Relaxed structures from a DFT study of these cases:
- interstitial Cl in TaN (P-62m)
- a neutral N vacancy in TaN (P-62m)
- Cl trapped at a vacancy of N in TaN (P-62m)
- a neutral Ta vacancy in TaN (P-62m); the lowest of the inequivalent Ta sites
- Cl trapped at a vacancy of Ta in TaN (P-62m); the lowest of the inequivalent Ta sites
- Cl migration by the interstitial mechanism in TaN (P-62m); at rest Cl takes a site of N and pushes that atom out

They can include metastable forms, forms that only their symmetry keeps from distorting, and reference structures, such as a clean host or a free molecule. Many lattices were held, and may come from another functional. Learned potentials proposed many of the starting structures, and made any amorphous part.

A perfect crystal (TaN), loosely relaxed in PBEsol with the lattice free:
{"group": "P-62m", "cell": {"a": 5.183, "c": 2.897}, "sites": [["N", "3f", 0, 0.3933, 0], ["Ta", "1a", 0, 0, 0], ["Ta", "2d", "1/3", "2/3", 0.5]]}

A perfect crystal (TaN), loosely relaxed in RPBE with the lattice free:
{"group": "P-62m", "cell": {"a": 5.255, "c": 2.937}, "sites": [["N", "3f", 0, 0.3921, 0], ["Ta", "1a", 0, 0, 0], ["Ta", "2d", "1/3", "2/3", 0.5]]}

A perfect crystal (TaN), loosely relaxed in r2SCAN+rVV10 with the lattice free:
{"group": "P-62m", "cell": {"a": 5.201, "c": 2.908}, "sites": [["N", "3f", 0, 0.6075, 0], ["Ta", "1a", 0, 0, 0], ["Ta", "2d", "1/3", "2/3", 0.5]]}

A perfect crystal (TaN), loosely relaxed in r2SCAN with the lattice free:
{"group": "P-62m", "cell": {"a": 5.21, "c": 2.913}, "sites": [["N", "3f", 0, 0.6079, 0], ["Ta", "1a", 0, 0, 0], ["Ta", "2d", "1/3", "2/3", 0.5]]}

A supercell (1 Cl, 48 N and 48 Ta atoms), relaxed in r2SCAN:
97
Lattice="5.2104 -9.0247 0 -5.2104 -9.0247 0 0 0 -11.6517" pbc="T T T"
Ta 0.07 -6.166 -10.269
Ta 0.07 -2.857 -10.269
Ta -0.052 -15.056 -10.203
Ta -0.053 -12.017 -10.203
Ta -2.601 -10.498 -10.199
Ta 2.601 -10.527 -10.198
Ta 2.609 -7.551 -10.199
Ta -2.61 -7.521 -10.198
N 1.25 -4.512 -10.173
Ta -0.002 -18.039 -8.735
N 1.486 -15.386 -8.737
Ta -2.597 -13.537 -8.687
N -0.543 -13.537 -8.723
Ta 2.212 -13.536 -8.731
N -3.601 -11.68 -8.67
N 1.486 -11.687 -8.737
N -1.044 -10.779 -8.733
N 4.192 -10.777 -8.728
N -3.168 -9.007 -8.735
Ta -0.002 -9.034 -8.735
N 2.042 -9.041 -8.735
N -1.019 -7.271 -8.728
N 4.167 -7.269 -8.733
N 1.609 -6.369 -8.67
Cl -0.787 -4.512 -8.719
Ta -0.042 -15.058 -7.265
Ta -0.043 -12.015 -7.265
Ta -2.587 -10.497 -7.262
Ta 2.596 -10.526 -7.275
Ta 2.623 -7.551 -7.262
Ta -2.615 -7.523 -7.275
Ta 0.061 -6.141 -7.201
Ta 0.061 -2.883 -7.201
N 1.574 -15.307 -5.822
Ta -2.603 -13.537 -5.803
N -0.567 -13.537 -5.81
Ta 2.592 -13.537 -5.817
N 1.574 -11.766 -5.822
N -3.61 -11.748 -5.784
N -1.024 -10.785 -5.802
N 4.179 -10.775 -5.799
Ta -5.204 -9.016 -5.811
N -3.163 -9.011 -5.814
Ta 0.006 -9.032 -5.811
N 2.047 -9.037 -5.813
N -1.032 -7.274 -5.799
N 4.186 -7.263 -5.802
N 1.601 -6.3 -5.784
N -0.563 -4.512 -5.841
Ta -0.004 -15.044 -4.365
Ta -0.004 -12.029 -4.365
Ta -2.603 -10.52 -4.359
Ta 2.595 -10.535 -4.362
Ta -2.615 -7.514 -4.362
Ta 2.607 -7.529 -4.359
Ta -0.009 -6.018 -4.358
Ta -0.009 -3.006 -4.358
N 1.574 -15.302 -2.915
Ta -2.6 -13.537 -2.921
N -0.56 -13.537 -2.919
Ta 2.601 -13.537 -2.921
N 1.574 -11.772 -2.915
N -1.02 -10.791 -2.919
N 4.182 -10.79 -2.917
Ta -5.205 -9.023 -2.915
N -3.166 -9.014 -2.918
Ta 0.005 -9.026 -2.915
N 2.044 -9.035 -2.918
N -1.028 -7.259 -2.917
N 4.191 -7.257 -2.919
N 1.58 -6.284 -2.92
N -0.568 -4.512 -2.917
N 1.58 -2.74 -2.92
Ta -0.009 -15.041 -1.46
Ta -0.009 -12.032 -1.46
Ta -2.6 -10.51 -1.477
Ta 2.594 -10.535 -1.467
Ta -2.617 -7.513 -1.467
Ta 2.611 -7.539 -1.477
Ta -0.013 -6.02 -1.475
Ta -0.013 -3.004 -1.475
N -3.598 -11.692 -0.083
N 1.613 -6.357 -0.083
Ta 0.003 -18.037 -0.018
N 1.565 -15.315 -0.001
Ta -2.603 -13.537 -0.042
N -0.558 -13.537 -0.01
Ta 2.565 -13.537 -0.017
N 1.565 -11.759 -0.001
N -1.03 -10.786 -0.018
N 4.171 -10.772 -0.039
N -3.165 -9.007 -0.007
Ta 0.003 -9.037 -0.018
N 2.046 -9.041 -0.007
N -1.039 -7.277 -0.039
N 4.181 -7.263 -0.018
N -0.638 -4.512 -0.049

A supercell (1 Cl, 48 N and 48 Ta atoms), relaxed in r2SCAN:
97
Lattice="5.2104 -9.0247 0 -5.2104 -9.0247 0 0 0 -11.6517" pbc="T T T"
Ta 0.035 -6.136 -10.264
Ta 0.064 -2.885 -10.284
Ta -0.048 -15.065 -10.206
Ta -0.023 -12.028 -10.206
Ta -2.592 -10.516 -10.202
Ta 2.6 -10.534 -10.199
Ta -2.643 -7.539 -10.195
Ta 2.607 -7.539 -10.204
N -1.963 -5.628 -10.155
Ta -0.004 -18.029 -8.736
N 1.433 -15.4 -8.688
Ta 2.292 -13.557 -8.712
N -0.573 -13.539 -8.738
N -3.618 -11.744 -8.741
N 1.51 -11.704 -8.736
N -1.04 -10.802 -8.74
N 4.2 -10.761 -8.738
Ta 0.012 -9.064 -8.73
N -3.169 -9.033 -8.726
N 2.048 -9.03 -8.736
N -0.989 -7.337 -8.685
N 4.148 -7.261 -8.737
N 1.564 -6.298 -8.746
Ta 2.6 -4.512 -8.738
Cl -0.65 -4.422 -8.634
Ta -0.05 -15.052 -7.262
Ta -0.031 -12.023 -7.273
Ta -2.583 -10.514 -7.271
Ta 2.602 -10.523 -7.28
Ta -2.615 -7.534 -7.269
Ta 2.606 -7.531 -7.276
Ta 0.05 -6.152 -7.2
Ta 0.085 -2.835 -7.174
Ta 0.004 -18.025 -5.807
N 1.573 -15.309 -5.819
N -0.575 -13.532 -5.815
Ta 2.598 -13.539 -5.823
N 1.58 -11.765 -5.824
N -3.59 -11.744 -5.774
N -1.021 -10.793 -5.81
N 4.18 -10.758 -5.791
N -3.163 -9.019 -5.813
Ta 0.007 -9.039 -5.805
N 2.047 -9.028 -5.821
N -1.03 -7.28 -5.795
N 4.175 -7.253 -5.809
N 1.598 -6.297 -5.788
N -0.554 -4.503 -5.823
Ta 2.601 -4.512 -5.815
Ta -0.008 -15.039 -4.367
Ta -0.003 -12.029 -4.368
Ta -2.595 -10.519 -4.356
Ta 2.595 -10.528 -4.364
Ta -2.614 -7.516 -4.36
Ta 2.605 -7.523 -4.359
Ta -0.006 -6.016 -4.356
Ta -0.002 -2.998 -4.354
Ta 0.003 -18.04 -2.915
N 1.574 -15.302 -2.92
Ta -2.605 -13.534 -2.915
N -0.567 -13.532 -2.92
Ta 2.605 -13.533 -2.929
N -3.62 -11.76 -2.918
N 1.577 -11.767 -2.922
N -1.018 -10.793 -2.914
N 4.183 -10.781 -2.919
N -3.165 -9.017 -2.914
Ta 0.005 -9.026 -2.917
N 2.045 -9.027 -2.915
N -1.027 -7.256 -2.915
N 4.182 -7.253 -2.919
N 1.579 -6.28 -2.916
N -0.559 -4.505 -2.924
Ta -0.018 -15.042 -1.471
Ta -0.004 -12.034 -1.462
Ta -2.596 -10.52 -1.469
Ta 2.596 -10.532 -1.466
Ta -2.614 -7.515 -1.468
Ta 2.604 -7.524 -1.471
Ta -0.004 -6.013 -1.476
Ta 0.005 -2.991 -1.483
N 1.508 -15.32 -0.056
Ta 2.595 -13.524 -0.05
N -0.999 -7.32 -0.059
N -0.51 -4.455 -0.06
Ta 0.005 -18.033 -0.018
N -0.577 -13.538 -0.008
N 1.57 -11.754 -0.01
N -3.599 -11.745 -0.037
N -1.026 -10.801 -0.013
N 4.184 -10.766 -0.03
Ta 0.019 -9.056 -0.021
N -3.16 -9.025 -0.02
N 2.055 -9.034 -0.009
N 4.168 -7.261 -0.017
N 1.595 -6.302 -0.034
Ta 2.598 -4.513 -0.013

A supercell (47 N and 48 Ta atoms), relaxed in r2SCAN:
95
Lattice="5.2104 -9.0247 0 -5.2104 -9.0247 0 0 0 -11.6517" pbc="T T T"
Ta -0.01 -15.049 -10.198
Ta -0.01 -12.038 -10.197
Ta -2.602 -10.542 -10.187
Ta 2.605 -10.528 -10.2
Ta -2.609 -7.516 -10.2
Ta 2.612 -7.511 -10.199
Ta 0.011 -6.016 -10.196
Ta 0.006 -3.014 -10.186
Ta -2.617 -13.51 -8.754
N 1.579 -15.301 -8.743
N -0.57 -13.537 -8.741
N 1.583 -11.772 -8.743
N -1.021 -10.799 -8.731
N 4.179 -10.793 -8.735
Ta -5.203 -9.032 -8.741
N -3.162 -9.018 -8.735
Ta 0.001 -9.032 -8.74
N 2.044 -9.021 -8.742
N -1.022 -7.26 -8.743
N 4.191 -7.264 -8.741
N 1.587 -6.271 -8.741
Ta -2.597 -4.514 -8.739
N -0.556 -4.517 -8.731
N 1.568 -2.722 -8.698
Ta -0.004 -15.046 -7.284
Ta -0.002 -12.034 -7.282
Ta -2.608 -10.531 -7.276
Ta 2.6 -10.531 -7.283
Ta -2.608 -7.514 -7.284
Ta 2.603 -7.514 -7.284
Ta 0 -6.024 -7.282
Ta -0.005 -3.002 -7.276
N 1.579 -15.305 -5.826
Ta -2.602 -13.536 -5.826
N -0.563 -13.54 -5.826
N 1.582 -11.771 -5.827
N -1.021 -10.793 -5.826
N 4.181 -10.79 -5.827
Ta -5.208 -9.024 -5.826
N -3.165 -9.02 -5.826
Ta 0.005 -9.024 -5.827
N 2.046 -9.022 -5.827
N -1.024 -7.26 -5.826
N 4.187 -7.258 -5.827
N 1.584 -6.278 -5.826
Ta -2.604 -4.514 -5.827
N -0.561 -4.516 -5.827
N 1.578 -2.741 -5.826
Ta -0.005 -15.046 -4.369
Ta -0.002 -12.034 -4.371
Ta -2.608 -10.531 -4.377
Ta 2.6 -10.531 -4.37
Ta -2.608 -7.514 -4.369
Ta 2.603 -7.514 -4.369
Ta 0 -6.024 -4.371
Ta -0.006 -3.002 -4.377
N 1.568 -2.723 -2.954
N 1.579 -15.301 -2.91
Ta -2.617 -13.511 -2.898
N -0.57 -13.538 -2.912
N 1.583 -11.772 -2.91
N -1.021 -10.799 -2.922
N 4.179 -10.793 -2.918
Ta -5.203 -9.033 -2.912
N -3.162 -9.018 -2.917
Ta 0.001 -9.032 -2.913
N 2.043 -9.021 -2.911
N -1.022 -7.26 -2.909
N 4.191 -7.264 -2.912
N 1.587 -6.271 -2.912
Ta -2.597 -4.514 -2.913
N -0.556 -4.517 -2.922
Ta -0.01 -15.049 -1.454
Ta -0.011 -12.038 -1.456
Ta -2.603 -10.543 -1.466
Ta 2.604 -10.528 -1.452
Ta -2.609 -7.516 -1.453
Ta 2.612 -7.511 -1.454
Ta 0.011 -6.016 -1.457
Ta 0.005 -3.015 -1.467
N 1.583 -15.304 -0.001
Ta -2.648 -13.456 0
N -0.6 -13.545 0
N 1.581 -11.777 0
N -1.045 -10.812 0
Ta -5.185 -9.065 -0.001
N -3.14 -9.054 0
Ta -0.002 -9.037 -0.001
N 2.045 -9.025 -0.001
N -1.016 -7.258 -0.001
N 4.199 -7.277 0
N 1.61 -6.248 -0.001
Ta -2.588 -4.513 -0.001
N -0.526 -4.501 -0.001
N -1.01 -1.803 -0.001

A supercell (1 Cl, 47 N and 48 Ta atoms), relaxed in r2SCAN:
96
Lattice="5.2104 -9.0247 0 -5.2104 -9.0247 0 0 0 -11.6517" pbc="T T T"
Ta 0.023 -15.066 -10.187
Ta 0.013 -12.034 -10.194
Ta 2.584 -10.527 -10.191
Ta 2.612 -7.554 -10.187
Ta -2.6 -7.504 -10.19
Ta -0.009 -6.031 -10.193
Ta -2.526 -10.415 -10.117
Ta -0.141 -3.021 -10.118
N 1.58 -2.741 -8.752
N -0.56 -13.54 -8.739
Ta 2.594 -13.542 -8.727
N 1.576 -11.77 -8.733
N -1.003 -10.791 -8.715
N 4.162 -10.785 -8.704
N -3.164 -8.999 -8.703
Ta 0.009 -9.018 -8.728
N 2.044 -9.028 -8.727
N -1.021 -7.253 -8.734
N 4.191 -7.264 -8.736
N -3.628 -6.285 -8.727
N 1.582 -6.286 -8.74
N -0.575 -4.529 -8.716
Ta 2.609 -4.52 -8.738
Ta 0.002 -0.004 -8.731
Ta -0.003 -15.045 -7.281
Ta 0 -12.038 -7.277
Ta -2.607 -10.535 -7.271
Ta 2.593 -10.529 -7.274
Ta -2.604 -7.511 -7.274
Ta 2.605 -7.52 -7.281
Ta 0.001 -6.023 -7.277
Ta 0.001 -3.01 -7.272
N 1.577 -15.306 -5.827
N -0.564 -13.541 -5.827
Ta 2.602 -13.538 -5.827
N 1.578 -11.771 -5.827
N -1.022 -10.796 -5.827
N 4.185 -10.794 -5.827
N -3.167 -9.024 -5.827
Ta 0.002 -9.022 -5.827
N 2.043 -9.021 -5.827
N -1.021 -7.254 -5.827
N 4.187 -7.257 -5.827
N 1.585 -6.283 -5.827
N -0.562 -4.515 -5.827
Ta 2.605 -4.514 -5.827
N 1.581 -2.745 -5.827
Ta -0.001 0 -5.827
Ta -0.003 -15.045 -4.372
Ta 0 -12.038 -4.377
Ta -2.607 -10.535 -4.382
Ta 2.593 -10.529 -4.38
Ta -2.604 -7.511 -4.38
Ta 2.605 -7.52 -4.372
Ta 0.001 -6.023 -4.377
Ta 0.001 -3.01 -4.382
N -3.164 -8.999 -2.951
N -0.56 -13.54 -2.914
Ta 2.594 -13.542 -2.926
N 1.576 -11.769 -2.921
N -1.003 -10.791 -2.938
N 4.162 -10.785 -2.949
Ta 0.009 -9.018 -2.926
N 2.044 -9.028 -2.926
N -1.021 -7.253 -2.92
N 4.191 -7.264 -2.918
N -3.628 -6.285 -2.926
N 1.582 -6.286 -2.914
N -0.576 -4.529 -2.938
Ta 2.609 -4.52 -2.915
N 1.579 -2.741 -2.901
Ta 0.002 -0.005 -2.922
Ta 0.023 -15.066 -1.466
Ta 0.013 -12.034 -1.46
Ta 2.584 -10.527 -1.463
Ta -2.526 -10.414 -1.536
Ta 2.612 -7.554 -1.466
Ta -2.6 -7.504 -1.463
Ta -0.009 -6.031 -1.461
Ta -0.141 -3.021 -1.536
N -0.468 -13.572 -0.001
Ta 2.597 -13.549 -0.001
Cl -3.56 -11.881 -0.001
N 1.585 -11.774 -0.001
N -1.006 -10.779 -0.001
N 4.173 -10.805 -0.001
N -3.153 -9.017 -0.001
Ta 0.014 -9.024 -0.001
N 2.051 -9.045 -0.001
N -1.021 -7.261 -0.001
N 4.19 -7.261 -0.001
N 1.564 -6.382 -0.001
N -3.616 -6.299 -0.001
Ta 2.763 -4.789 -0.001
N -0.584 -4.52 -0.001
Ta 0.002 -0.004 -0.001

A supercell (48 N and 47 Ta atoms), relaxed in r2SCAN:
95
Lattice="5.2104 -9.0247 0 -5.2104 -9.0247 0 0 0 -11.6517" pbc="T T T"
N -0.567 -13.535 -11.642
N -3.579 -11.738 -11.609
N 4.142 -10.767 -11.607
Ta 5.192 -9.047 -11.638
N 4.189 -7.257 -11.644
N -3.625 -6.283 -11.645
N -0.561 -4.563 -11.607
Ta -2.579 -4.517 -11.642
Ta 2.59 -4.487 -11.648
Ta -0.001 -3.007 -10.298
Ta 0.001 -15.039 -10.194
Ta 0.01 -12.035 -10.198
Ta -2.592 -10.532 -10.195
Ta 2.596 -10.517 -10.195
Ta -2.613 -7.527 -10.198
Ta 2.602 -7.51 -10.198
Ta -0.01 -6.028 -10.196
N 1.582 -15.308 -8.739
Ta -2.606 -13.531 -8.738
N -0.563 -13.536 -8.739
N 1.587 -11.773 -8.733
N -1.012 -10.797 -8.735
N -3.173 -9.026 -8.732
Ta 0.003 -9.024 -8.737
N 2.041 -9.014 -8.733
N -1.031 -7.263 -8.734
N 4.187 -7.255 -8.739
N 1.584 -6.275 -8.733
Ta -2.598 -4.515 -8.738
N -0.563 -4.508 -8.748
N 1.579 -2.745 -8.748
N -1.02 -1.77 -8.747
Ta -0.002 -0.003 -8.74
Ta -0.003 -15.043 -7.282
Ta 0.003 -12.034 -7.282
Ta -2.609 -10.539 -7.282
Ta 2.61 -10.532 -7.282
Ta -2.613 -7.52 -7.282
Ta 2.603 -7.51 -7.282
Ta -0.009 -6.014 -7.282
Ta -0.003 -3.005 -7.282
N 1.582 -15.308 -5.826
Ta -2.606 -13.531 -5.827
N -0.563 -13.536 -5.825
N 1.587 -11.774 -5.832
N -1.012 -10.797 -5.83
N -3.173 -9.026 -5.833
Ta 0.003 -9.024 -5.828
N 2.041 -9.014 -5.832
N -1.031 -7.263 -5.83
N 4.187 -7.255 -5.825
N 1.584 -6.275 -5.831
Ta -2.598 -4.515 -5.827
N -0.563 -4.508 -5.817
N 1.579 -2.745 -5.817
N -1.02 -1.77 -5.819
Ta -0.002 -0.003 -5.825
Ta 0.001 -15.039 -4.371
Ta 0.01 -12.035 -4.367
Ta -2.592 -10.532 -4.37
Ta 2.597 -10.517 -4.37
Ta -2.613 -7.527 -4.366
Ta 2.601 -7.51 -4.366
Ta -0.01 -6.028 -4.369
Ta -0.001 -3.007 -4.266
N -3.579 -11.738 -2.956
N 4.142 -10.767 -2.958
N -0.56 -4.562 -2.957
N -0.567 -13.535 -2.923
N 1.608 -11.77 -2.902
N -1.01 -10.794 -2.911
N -3.182 -9.045 -2.901
Ta -0.001 -9.024 -2.913
N 2.038 -9.014 -2.911
Ta 5.192 -9.047 -2.927
N -1.028 -7.263 -2.908
N 4.188 -7.257 -2.921
N -3.625 -6.282 -2.92
N 1.572 -6.263 -2.901
Ta -2.578 -4.518 -2.924
Ta 2.59 -4.486 -2.917
Ta -0.003 -15.037 -1.457
Ta 0.012 -12.042 -1.457
Ta -2.633 -10.594 -1.457
Ta 2.678 -10.525 -1.457
Ta -2.615 -7.529 -1.457
Ta 2.606 -7.51 -1.457
Ta -0.035 -5.944 -1.457
N 1.608 -11.769 -0.011
N -1.01 -10.794 -0.003
N -3.182 -9.045 -0.012
Ta -0.001 -9.024 0
N 2.038 -9.014 -0.002
N -1.028 -7.263 -0.006
N 1.573 -6.263 -0.012

A supercell (1 Cl, 48 N and 47 Ta atoms), relaxed in r2SCAN:
96
Lattice="5.2104 -9.0247 0 -5.2104 -9.0247 0 0 0 -11.6517" pbc="T T T"
N 2.075 -9.027 -11.636
N -3.645 -6.314 -11.637
N 1.565 -2.716 -11.637
Cl -5.19 -9.032 -10.854
Ta -0.042 -14.985 -10.223
Ta 0 -12.039 -10.192
Ta 2.567 -10.595 -10.221
Ta -2.532 -10.53 -10.223
Ta -2.532 -7.525 -10.223
Ta 2.567 -7.46 -10.221
Ta 0.001 -6.016 -10.192
Ta -0.043 -3.07 -10.223
N 2.073 -9.028 -8.768
N 4.185 -7.258 -8.751
N -3.645 -6.314 -8.771
N 1.565 -2.716 -8.771
N -0.573 -13.539 -8.733
N 1.585 -11.784 -8.733
N -1.015 -10.79 -8.737
N 4.185 -10.797 -8.75
N -3.164 -9.028 -8.75
Ta 0.025 -9.028 -8.746
N -1.015 -7.266 -8.737
N 1.585 -6.271 -8.733
Ta -2.618 -4.539 -8.748
N -0.573 -4.516 -8.733
Ta 2.593 -4.491 -8.748
Ta 5.208 -9.028 -8.574
Ta 0 -15.051 -7.287
Ta -0.002 -12.033 -7.283
Ta -2.611 -10.532 -7.288
Ta 2.604 -10.53 -7.287
Ta -2.611 -7.523 -7.288
Ta 2.605 -7.525 -7.287
Ta -0.002 -6.022 -7.283
Ta 0 -3.004 -7.287
N 1.579 -15.312 -5.824
Ta -2.605 -13.534 -5.827
N -0.564 -13.54 -5.83
N 1.583 -11.775 -5.83
N -1.023 -10.793 -5.83
N 4.182 -10.801 -5.808
N -3.16 -9.027 -5.807
Ta 0.008 -9.028 -5.828
N 2.048 -9.028 -5.824
N -1.023 -7.262 -5.83
N 4.182 -7.254 -5.808
N 1.583 -6.28 -5.831
Ta -2.605 -4.521 -5.827
N -0.564 -4.515 -5.83
N 1.579 -2.743 -5.824
Ta 0.002 -0.003 -5.756
Ta -0.009 -15.044 -4.361
Ta -0.002 -12.031 -4.374
Ta -2.603 -10.533 -4.363
Ta 2.602 -10.542 -4.361
Ta -2.602 -7.522 -4.363
Ta 2.602 -7.513 -4.361
Ta -0.002 -6.024 -4.374
Ta -0.009 -3.012 -4.361
N 1.58 -15.31 -2.929
N -0.564 -13.535 -2.922
N 1.578 -11.778 -2.922
N -1.017 -10.795 -2.923
N 4.19 -10.79 -2.897
Ta -5.205 -9.028 -2.934
N -3.168 -9.028 -2.898
Ta 0.014 -9.028 -2.922
N 2.049 -9.027 -2.925
N -1.016 -7.26 -2.923
N 4.19 -7.265 -2.897
N 1.578 -6.277 -2.922
Ta -2.608 -4.524 -2.922
N -0.564 -4.521 -2.923
Ta 2.603 -4.506 -2.922
N 1.58 -2.745 -2.929
Ta -0.001 -12.035 -1.467
Ta -0.001 -6.02 -1.468
Ta -0.012 -15.036 -1.448
Ta 2.597 -10.551 -1.445
Ta -2.589 -10.533 -1.449
Ta -2.589 -7.522 -1.449
Ta 2.597 -7.504 -1.445
Ta -0.012 -3.019 -1.448
N -0.566 -13.499 -0.003
N 1.547 -11.798 0
N 4.07 -10.997 -0.005
N -0.981 -10.816 0.001
N -2.915 -9.027 -0.014
Ta 0.016 -9.027 0
N -0.981 -7.239 0.001
N 4.072 -7.061 -0.004
N 1.547 -6.257 -0.001
N -0.566 -4.556 -0.002
Ta -2.612 -4.53 0
Ta 2.598 -4.5 0

A supercell (1 Cl, 48 N and 47 Ta atoms), relaxed in r2SCAN:
96
Lattice="5.2104 -9.0247 0 -5.2104 -9.0247 0 0 0 -11.6517" pbc="T T T"
Ta 0.009 -18.003 -11.612
N -1.027 -16.248 -11.639
N -0.557 -13.528 -11.643
N 1.587 -11.755 -11.622
N -3.601 -11.739 -11.61
Ta -0.009 -9.026 -11.644
N 2.024 -8.969 -11.621
N -3.634 -6.31 -11.642
N 1.586 -6.259 -11.649
N 4.163 -10.607 -11.475
N -0.521 -4.67 -11.467
Ta -2.584 -4.567 -11.537
Ta 0.008 -3.01 -10.252
Ta 0.002 -15.033 -10.189
Ta 0.012 -12.034 -10.191
Ta -2.587 -10.541 -10.194
Ta 2.588 -10.501 -10.168
Ta -2.618 -7.536 -10.192
Ta 2.609 -7.492 -10.184
Ta 0.006 -6.079 -10.154
N -1.02 -16.27 -8.735
Ta -2.599 -13.53 -8.735
N -0.556 -13.534 -8.737
N 1.586 -11.771 -8.725
N -1.014 -10.803 -8.732
N 4.193 -10.783 -8.737
Ta -5.205 -9.015 -8.725
N -3.167 -9.036 -8.732
Ta 0 -9.035 -8.731
N 2.039 -9.009 -8.726
N -1.038 -7.279 -8.719
N -3.631 -6.29 -8.727
N 1.596 -6.276 -8.719
Ta -2.601 -4.52 -8.721
N -0.557 -4.52 -8.727
N 1.577 -2.749 -8.743
Ta -0.002 -15.039 -7.282
Ta 0.004 -12.034 -7.282
Ta -2.606 -10.544 -7.282
Ta 2.609 -10.524 -7.282
Ta -2.617 -7.531 -7.282
Ta 2.612 -7.509 -7.282
Ta -0.003 -6.024 -7.282
Ta 0 -3.002 -7.282
N -1.02 -16.27 -5.829
Ta -2.599 -13.53 -5.829
N -0.556 -13.534 -5.827
N 1.587 -11.771 -5.839
N -1.014 -10.803 -5.832
N 4.193 -10.783 -5.827
Ta -5.205 -9.015 -5.839
N -3.167 -9.036 -5.833
Ta 0 -9.035 -5.833
N 2.039 -9.01 -5.838
N -1.037 -7.279 -5.845
N -3.631 -6.29 -5.837
N 1.596 -6.276 -5.845
Ta -2.601 -4.521 -5.843
N -0.557 -4.52 -5.837
N 1.577 -2.749 -5.821
Ta 0.002 -15.033 -4.375
Ta 0.012 -12.034 -4.373
Ta -2.587 -10.541 -4.37
Ta 2.588 -10.501 -4.396
Ta -2.618 -7.536 -4.372
Ta 2.609 -7.492 -4.38
Ta 0.006 -6.079 -4.41
Ta 0.008 -3.01 -4.312
N 4.163 -10.607 -3.089
N -0.52 -4.67 -3.097
Ta 0.009 -18.004 -2.952
N -3.601 -11.739 -2.955
Ta -2.584 -4.566 -3.027
N -1.027 -16.248 -2.925
Ta -2.615 -13.503 -2.913
N -0.557 -13.528 -2.921
N 1.588 -11.755 -2.942
N -1.015 -10.802 -2.904
N -3.163 -9.051 -2.901
Ta -0.009 -9.026 -2.92
N 2.024 -8.969 -2.943
N -1.03 -7.279 -2.912
N -3.634 -6.31 -2.922
N 1.586 -6.259 -2.915
Ta -0.003 -15.028 -1.456
Ta 0.033 -12.029 -1.456
Ta -2.636 -10.611 -1.456
Ta 2.597 -10.355 -1.456
Ta -2.607 -7.533 -1.456
Ta 2.602 -7.471 -1.456
Ta 0.006 -5.989 -1.456
Cl -1.423 -3.264 -1.456
Ta -2.615 -13.503 0
N -1.015 -10.802 -0.008
N -3.163 -9.051 -0.011
N -1.03 -7.279 0
